Relaxed structures from a DFT study of an O vacancy holding one H in amorphous In-Ga-Zn oxide (In:Ga:Zn = 2:3:1)

They can include metastable forms and reference structures, such as a clean host or a free molecule. Learned potentials proposed many of the starting structures, and made any amorphous part.

A periodic cell (Ga36HIn24O101Zn12, charge +1), relaxed in HSE06:
174
Lattice="13.1329 0 0 0 13.1329 0 0 0 13.1329" pbc="T T T"
In 2.386 3.47 0.006
In 7.367 3.616 0.298
Ga 5.025 9.245 0.314
O 3.907 2.105 0.396
Ga 9.94 2.08 0.363
O 9.434 3.891 0.501
In 7.475 7.139 0.524
O 12.509 9.123 0.515
O 10.155 11.509 0.563
Ga 3.876 12.171 0.559
O 0.42 0.092 0.665
O 11.682 5.494 0.735
Ga 7.021 0.139 0.766
Ga 12.761 1.692 0.924
O 3.68 5.176 0.993
O 8.204 1.568 1.065
Zn 2.69 6.822 1.126
In 8.316 10.186 1.113
In 12.636 7.271 1.209
O 6.547 8.858 1.349
O 0.765 3.034 1.44
O 1.987 10.716 1.351
O 4.731 10.819 1.374
O 11.067 1.009 1.577
O 3.788 8.38 1.644
O 9.155 6.743 1.738
Ga 10.089 5.092 1.8
O 7.352 11.809 1.784
O 6.077 3.408 1.899
O 3.288 13.114 2.027
Ga 4.311 1.538 2.075
O 6.178 6.352 2.136
Ga 10.952 12.277 2.08
O 1.048 6.285 2.236
O 5.947 0.711 2.409
Zn 0.047 4.495 2.522
In 1.234 12.416 2.451
Ga 2.928 9.754 2.601
O 12.442 11.332 2.724
In 4.672 4.733 2.799
O 9.346 9.831 2.831
Zn 5.341 7.993 2.887
O 8.748 4.359 3.093
Zn 9.915 8.047 3.115
In 5.633 11.71 3.131
In 7.262 2.3 3.176
O 3.577 2.809 3.168
O 11.367 4.914 3.223
O 11.893 8.054 3.224
O 1.456 8.873 3.451
In 7.613 6.03 3.617
O 9.788 12.428 3.551
O 0.878 0.934 3.711
Ga 12.835 9.72 3.74
Ga 1.75 7.045 3.803
Ga 1.903 2.423 3.881
O 3.467 6.341 3.851
O 4.149 10.24 3.861
O 1.101 4.001 4.098
Ga 8.855 10.894 4.24
O 1.829 11.718 4.421
O 8.753 2.024 4.45
O 5.944 5.058 4.455
Zn 11.971 6.48 4.465
O 6.999 10.738 4.487
Ga 10.019 0.778 4.614
O 8.834 7.36 4.556
In 10.129 3.839 4.704
O 5.766 7.954 4.776
O 4.713 12.607 4.828
O 11.328 2.125 4.897
O 5.976 2.5 4.902
O 0.667 6.501 5.15
Ga 3.432 11.332 5.322
Ga 1.363 0.095 5.466
O 12.607 10.119 5.469
O 2.491 1.704 5.618
In 4.637 6.339 5.626
Ga 5.986 9.59 5.582
In 4.564 1.293 5.652
Ga 1.099 4.81 5.737
O 9.692 10.524 5.816
Ga 6.579 3.915 5.931
O 8.39 4.632 5.934
O 11.086 5.503 5.867
Zn 9.403 6.424 6.121
O 10.345 0.105 6.288
O 4.367 10.1 6.421
In 11.536 11.545 6.373
O 13.011 0.284 6.546
O 2.723 4.527 6.586
Ga 11.425 1.677 6.723
O 0.148 3.609 6.835
Zn 8.848 9.185 6.755
O 2.538 12.27 6.852
O 5.673 5.139 6.987
O 3.473 7.196 7.078
O 6.971 9.379 7.141
O 7.303 2.67 7.331
Zn 1.932 2.778 7.287
O 10.454 3.286 7.321
Ga 8.75 3.744 7.612
O 9.36 7.613 7.574
Ga 3.618 8.921 7.579
O 4.738 1.261 7.692
In 11.944 4.848 7.78
O 0.537 6.238 7.973
O 1.854 9.246 7.991
Zn 1.42 11.098 8.01
In 2.625 5.664 8.358
O 12.592 11.518 8.354
Ga 13.085 0.246 8.548
O 11.537 1.254 8.497
O 1.527 1.397 8.629
Ga 6.206 1.917 8.603
Ga 0.767 7.929 8.634
In 3.406 0.168 8.848
O 8.241 4.915 8.921
In 6.163 5.452 8.949
Ga 6.572 8.949 8.872
O 10.797 5.865 9.098
Ga 8.945 6.631 9.064
O 4.725 8.973 9.079
O 5.652 3.488 9.417
O 2.346 3.767 9.371
O 7.124 7.273 9.374
O 12.428 8.652 9.447
O 7.061 0.678 9.651
O 4.29 5.963 9.687
O 2.073 11.925 9.706
O 4.728 11.871 9.761
O 1.913 7.115 10.003
O 7.559 10.057 10.034
Zn 12.185 10.56 10.026
Ga 1.038 2.542 10.148
Ga 11.413 7.265 10.09
Ga 3.993 3.475 10.152
O 12.495 3.46 10.204
O 12.985 0.619 10.418
O 4.051 1.592 10.451
In 11.222 1.746 10.499
O 9.656 7.67 10.472
In 3.883 7.856 10.624
Ga 3.44 11.004 10.777
H 10.59 13.028 10.759
In 6.379 11.631 10.91
Ga 8.945 9.255 10.992
O 10.386 10.41 11.073
Ga 7.818 1.256 11.163
O 2.623 9.438 11.234
O 12.379 6.503 11.413
Ga 1.084 6.54 11.524
O 9.416 1.998 11.582
O 13.097 11.038 11.725
O 1.573 2.02 11.814
O 4.064 4.157 11.831
O 5.136 10.177 11.85
Zn 9.782 12.185 11.827
In 1.07 12.966 11.813
O 6.566 2.288 12.042
Ga 4.847 1.545 12.077
In 12.245 4.46 12.115
O 7.872 12.653 12.054
O 1.168 4.859 12.206
O 2.887 12.103 12.204
O 4.753 7.396 12.439
O 6.745 5.449 12.646
O 11.698 2.489 12.71
Ga 4.881 5.548 12.684
O 8.47 8.839 12.709
In 1.241 9.713 12.787
Zn 11.485 10.387 12.783
O 5.42 13.05 12.845
O 1.452 7.585 12.98

A periodic cell (Ga36HIn24O101Zn12, charge +1), relaxed in r2SCAN:
174
Lattice="13.1329 0 0 0 13.1329 0 0 0 13.1329" pbc="T T T"
O 3.826 2.063 0.325
O 9.574 3.791 0.35
Ga 5.039 9.26 0.353
Ga 10.047 1.931 0.469
In 7.44 3.636 0.505
In 7.442 7.128 0.501
O 12.495 9.162 0.53
O 10.184 11.535 0.613
Ga 3.834 12.201 0.585
O 0.494 0.055 0.682
Ga 7.035 0.102 0.816
O 11.769 5.384 0.937
O 3.621 5.136 0.961
O 8.265 1.525 1.14
Ga 12.813 1.604 1.111
Zn 2.699 6.817 1.115
In 8.334 10.171 1.121
In 12.619 7.283 1.156
O 6.565 8.84 1.368
O 2.025 10.717 1.357
O 4.731 10.841 1.388
O 0.92 2.914 1.62
O 3.787 8.38 1.637
O 9.187 6.721 1.65
O 11.126 0.937 1.797
Ga 10.003 5.007 1.793
O 7.381 11.778 1.848
O 5.865 3.216 1.868
Ga 4.404 1.631 2.025
O 3.332 0.036 2.07
O 6.106 6.309 2.111
O 1.039 6.307 2.203
Ga 10.974 12.198 2.175
O 5.982 0.674 2.434
Zn 13.057 4.571 2.419
In 1.284 12.383 2.483
O 8.352 4.287 2.638
Ga 2.963 9.764 2.616
In 4.612 4.699 2.784
O 9.401 9.799 2.831
O 12.477 11.287 2.79
Zn 5.257 7.904 2.925
Zn 9.927 7.988 3.056
In 7.295 2.291 3.19
O 3.555 2.786 3.205
O 11.903 8.019 3.237
In 5.635 11.715 3.164
O 11.145 4.879 3.319
O 1.472 8.898 3.446
Ga 1.744 2.473 3.493
In 7.544 5.986 3.614
O 9.752 12.395 3.58
O 0.815 0.923 3.685
O 3.484 6.38 3.778
Ga 1.756 7.072 3.753
Ga 12.845 9.677 3.773
O 4.159 10.233 3.906
O 1.01 4.046 3.969
Ga 8.846 10.848 4.243
O 8.934 2.152 4.363
O 5.902 4.967 4.458
Zn 12 6.518 4.523
O 8.858 7.269 4.495
O 7.003 10.668 4.494
O 1.86 11.766 4.483
Ga 10.094 0.786 4.556
O 5.764 7.861 4.788
O 11.484 2.048 4.905
In 10.317 3.792 4.913
O 4.759 12.618 4.883
O 6.11 2.413 4.96
O 0.722 6.524 5.134
Ga 3.464 11.367 5.378
Ga 1.364 0.177 5.463
O 12.653 10.046 5.519
In 4.518 1.353 5.606
O 2.469 1.732 5.617
Ga 1.244 4.811 5.597
In 4.558 6.218 5.646
Ga 5.977 9.515 5.567
O 9.719 10.478 5.804
Ga 6.638 3.885 5.944
O 8.458 4.639 5.865
O 11.215 5.568 5.986
Zn 9.478 6.433 6.085
O 10.345 0.074 6.247
O 2.91 4.686 6.401
In 11.56 11.512 6.355
O 4.419 10.131 6.456
O 13.027 0.25 6.584
Ga 11.497 1.561 6.708
O 0.35 3.632 6.72
Zn 8.854 9.183 6.764
O 2.586 12.296 6.919
O 5.768 5.131 7.003
O 3.519 7.265 7.087
O 6.984 9.302 7.135
Zn 2.009 2.739 7.236
O 10.542 3.331 7.222
O 7.412 2.7 7.375
O 9.512 7.628 7.547
Ga 8.84 3.805 7.611
Ga 3.639 8.979 7.613
O 4.774 1.353 7.693
In 12.188 4.785 7.82
O 0.603 6.302 7.973
Zn 1.4 11.148 8.007
O 1.885 9.3 8.074
In 2.685 5.715 8.294
O 12.574 11.51 8.355
O 11.487 1.275 8.499
Ga 6.282 1.921 8.623
Ga 13.006 0.235 8.696
O 1.454 1.377 8.684
Ga 0.822 7.963 8.72
In 3.402 0.208 8.821
O 8.372 5.043 8.888
Ga 6.542 9.027 8.89
In 6.23 5.489 8.961
Ga 8.896 6.819 9.041
O 2.588 3.728 9.118
O 4.718 9.013 9.129
O 10.913 5.886 9.23
O 7.128 7.351 9.406
O 5.85 3.513 9.507
O 12.471 8.724 9.493
O 7.099 0.677 9.713
O 12.77 3.679 9.686
O 4.339 5.992 9.662
O 1.976 12.019 9.744
O 4.659 11.878 9.768
H 10.761 5.173 9.888
Ga 1.196 2.76 9.992
O 7.535 10.155 10.014
Ga 4.142 3.498 10.11
O 1.898 7.043 10.081
Zn 12.221 10.666 10.061
Ga 11.443 7.444 10.248
O 4.146 1.624 10.43
In 11.31 2.15 10.416
O 9.682 7.879 10.384
O 12.55 0.401 10.556
In 3.874 7.862 10.674
Ga 3.339 11.043 10.771
Ga 8.946 9.455 10.995
In 6.285 11.639 10.982
O 10.358 10.688 11.065
O 2.56 9.447 11.176
Ga 7.855 1.173 11.264
O 1.522 2.044 11.629
Ga 1.004 6.441 11.573
O 12.274 6.648 11.628
O 9.68 1.216 11.729
O 3.967 4.212 11.767
O 13.112 11.034 11.755
In 1.01 13.038 11.756
O 5.086 10.121 11.856
Zn 9.798 12.358 11.946
Ga 4.908 1.559 12.081
O 6.671 2.279 12.138
In 11.856 4.441 12.147
O 7.811 12.549 12.143
O 0.922 4.739 12.195
O 2.839 12.126 12.222
O 4.793 7.362 12.465
O 6.748 5.379 12.669
Ga 4.879 5.507 12.696
O 8.496 8.872 12.669
In 1.254 9.706 12.799
Zn 11.521 10.487 12.811
O 11.803 2.402 12.92
O 5.409 13.047 12.862
O 1.461 7.557 12.966
In 2.315 3.45 13.062

A periodic cell (Ga36HIn24O101Zn12, charge +1), relaxed in HSE06:
174
Lattice="13.1329 0 0 0 13.1329 0 0 0 13.1329" pbc="T T T"
O 3.851 2.101 0.321
O 9.553 3.787 0.363
Ga 5.026 9.267 0.358
Ga 10.043 1.929 0.474
In 7.438 3.639 0.511
In 7.448 7.129 0.527
O 12.486 9.134 0.491
O 10.179 11.518 0.626
Ga 3.847 12.218 0.582
O 0.499 0.064 0.685
Ga 7.028 0.108 0.831
O 11.762 5.398 0.93
O 3.636 5.148 0.958
O 8.258 1.522 1.144
Ga 12.805 1.594 1.136
Zn 2.696 6.823 1.1
In 8.323 10.167 1.135
In 12.618 7.284 1.166
O 6.557 8.84 1.348
O 1.996 10.706 1.36
O 4.705 10.847 1.403
O 0.927 2.909 1.606
O 9.194 6.717 1.635
O 3.784 8.387 1.639
O 11.118 0.914 1.802
Ga 10 5.005 1.791
O 7.356 11.768 1.838
O 5.884 3.225 1.878
O 3.318 0.057 2.048
Ga 4.404 1.637 2.019
O 6.119 6.322 2.131
O 1.037 6.324 2.203
Ga 10.966 12.189 2.185
O 5.975 0.677 2.445
Zn 13.063 4.574 2.4
In 1.286 12.386 2.481
O 8.357 4.285 2.645
Ga 2.961 9.774 2.609
In 4.617 4.703 2.777
O 9.366 9.788 2.848
O 12.475 11.28 2.78
Zn 5.245 7.899 2.939
Zn 9.919 7.982 3.053
In 7.281 2.29 3.198
O 3.553 2.808 3.17
O 11.9 8.02 3.235
In 5.633 11.708 3.172
O 11.144 4.858 3.31
Ga 1.749 2.486 3.433
O 1.474 8.904 3.454
In 7.544 5.959 3.618
O 9.752 12.38 3.597
O 0.838 0.936 3.675
O 3.488 6.387 3.776
Ga 1.762 7.082 3.75
Ga 12.846 9.679 3.773
O 1.021 4.046 3.947
O 4.147 10.243 3.903
Ga 8.844 10.84 4.265
O 8.919 2.141 4.354
O 5.895 4.97 4.453
Zn 12.011 6.502 4.518
O 8.858 7.229 4.477
O 6.999 10.672 4.508
O 1.862 11.789 4.48
Ga 10.069 0.777 4.57
O 5.749 7.876 4.805
O 11.452 2.038 4.917
In 10.314 3.785 4.906
O 4.765 12.606 4.885
O 6.091 2.419 4.963
O 0.731 6.513 5.119
Ga 3.458 11.37 5.378
Ga 1.371 0.196 5.46
O 12.633 10.063 5.508
In 4.547 1.319 5.643
O 2.511 1.711 5.634
Ga 1.27 4.806 5.569
In 4.559 6.226 5.642
Ga 5.971 9.524 5.584
O 9.717 10.483 5.827
Ga 6.636 3.886 5.941
O 8.463 4.625 5.856
O 11.211 5.554 5.977
Zn 9.483 6.432 6.081
O 10.341 0.061 6.254
O 2.924 4.703 6.385
In 11.565 11.516 6.367
O 4.402 10.119 6.452
O 13.026 0.258 6.578
Ga 11.475 1.55 6.717
O 0.371 3.645 6.691
Zn 8.842 9.215 6.814
O 2.596 12.287 6.923
O 5.784 5.149 6.985
O 3.525 7.262 7.087
Zn 2.006 2.729 7.224
O 10.542 3.326 7.225
O 6.97 9.332 7.16
O 7.409 2.711 7.372
O 9.484 7.627 7.543
Ga 8.841 3.807 7.6
Ga 3.631 8.971 7.616
O 4.805 1.316 7.713
In 12.21 4.777 7.797
O 0.615 6.301 7.967
Zn 1.417 11.149 8.024
O 1.88 9.289 8.081
In 2.681 5.707 8.275
O 12.584 11.527 8.364
O 11.473 1.264 8.507
Ga 6.299 1.927 8.633
Ga 13.009 0.251 8.696
O 1.477 1.359 8.671
Ga 0.819 7.954 8.722
In 3.42 0.193 8.829
O 8.363 5.045 8.871
In 6.215 5.492 8.94
Ga 6.523 9.021 8.905
Ga 8.878 6.814 9.034
O 2.607 3.72 9.1
O 4.701 9.007 9.14
O 10.919 5.869 9.204
O 7.112 7.34 9.391
O 5.844 3.526 9.491
O 12.46 8.704 9.489
O 12.82 3.665 9.609
O 4.325 5.999 9.633
O 7.147 0.711 9.712
O 4.68 11.886 9.796
O 2.009 12.012 9.751
H 10.773 5.153 9.853
Ga 1.217 2.742 9.969
O 7.528 10.128 10.037
Ga 4.145 3.5 10.109
O 1.878 7.039 10.09
Zn 12.217 10.65 10.058
Ga 11.432 7.416 10.229
O 4.173 1.632 10.433
In 11.329 2.203 10.392
O 9.675 7.862 10.377
O 12.594 0.465 10.553
In 3.839 7.845 10.662
Ga 3.358 11.048 10.8
Ga 8.95 9.434 11.009
In 6.301 11.626 10.988
O 10.349 10.678 11.069
O 2.576 9.452 11.206
Ga 7.873 1.179 11.28
O 1.554 2.05 11.612
Ga 0.982 6.43 11.577
O 12.26 6.619 11.602
O 9.689 1.204 11.752
O 3.963 4.237 11.753
O 13.109 11.042 11.752
In 1.014 13.048 11.765
O 5.084 10.163 11.885
Zn 9.781 12.347 11.962
Ga 4.926 1.574 12.084
O 6.687 2.292 12.139
O 7.797 12.551 12.141
In 11.847 4.424 12.156
O 0.912 4.735 12.21
O 2.837 12.139 12.233
O 4.761 7.368 12.445
O 6.742 5.393 12.704
Ga 4.878 5.521 12.692
O 8.504 8.874 12.688
In 1.241 9.704 12.795
Zn 11.517 10.483 12.81
O 5.412 13.072 12.883
O 11.796 2.426 12.992
In 2.32 3.449 13.039
O 1.444 7.553 12.958
